Relaxed surfaces of SnSe (P21/m)

Miller indices refer to the conventional cell with roughly a = 6.2 Å, b = 4.2 Å, c = 4.5 Å, beta = 107.5°. A slab's termination, or an adsorbate's site, needn't be the most stable one. Unless it was free, the lattice is the bulk crystal's, which may come from another functional.

A (100) slab (6 Se and 6 Sn atoms), relaxed in r2SCAN with the first 4 atoms held:
12
Lattice="4.1653 0 0 0 4.5517 0 0 0 29.1438" pbc="T T F"
Sn 3.124 4.387 13.026
Se 1.041 1.67 13.373
Se 3.124 3.998 15.771
Sn 1.041 1.281 16.118
Sn 3.124 1.086 7.225
Se 1.041 3.796 7.498
Se 3.124 1.522 9.908
Sn 1.041 3.36 10.197
Sn 3.124 2.307 18.947
Se 1.041 4.146 19.236
Se 3.124 1.871 21.646
Sn 1.041 0.03 21.919
